Relaxed crystal structures

Mo7MnC4 (P1), relaxed in r2SCAN:
{"group": "P1", "cell": {"a": 4.717, "b": 6.008, "c": 5.192, "alpha": 90.07, "beta": 90.05, "gamma": 89.79}, "sites": [["Mn", "1a", 0.26, 0.122, 0.081], ["Mo", "1a", 0.2773, 0.3844, 0.5807], ["Mo", "1a", 0.7856, 0.117, 0.4261], ["Mo", "1a", 0.7628, 0.3808, 0.9231], ["Mo", "1a", 0.7613, 0.8764, 0.922], ["Mo", "1a", 0.7631, 0.6183, 0.424], ["Mo", "1a", 0.2634, 0.885, 0.5801], ["Mo", "1a", 0.2754, 0.6225, 0.085], ["C", "1a", 0.023, 0.3708, 0.2492], ["C", "1a", 0.515, 0.1289, 0.754], ["C", "1a", 0.0192, 0.6257, 0.7544], ["C", "1a", 0.516, 0.8828, 0.2548]]}
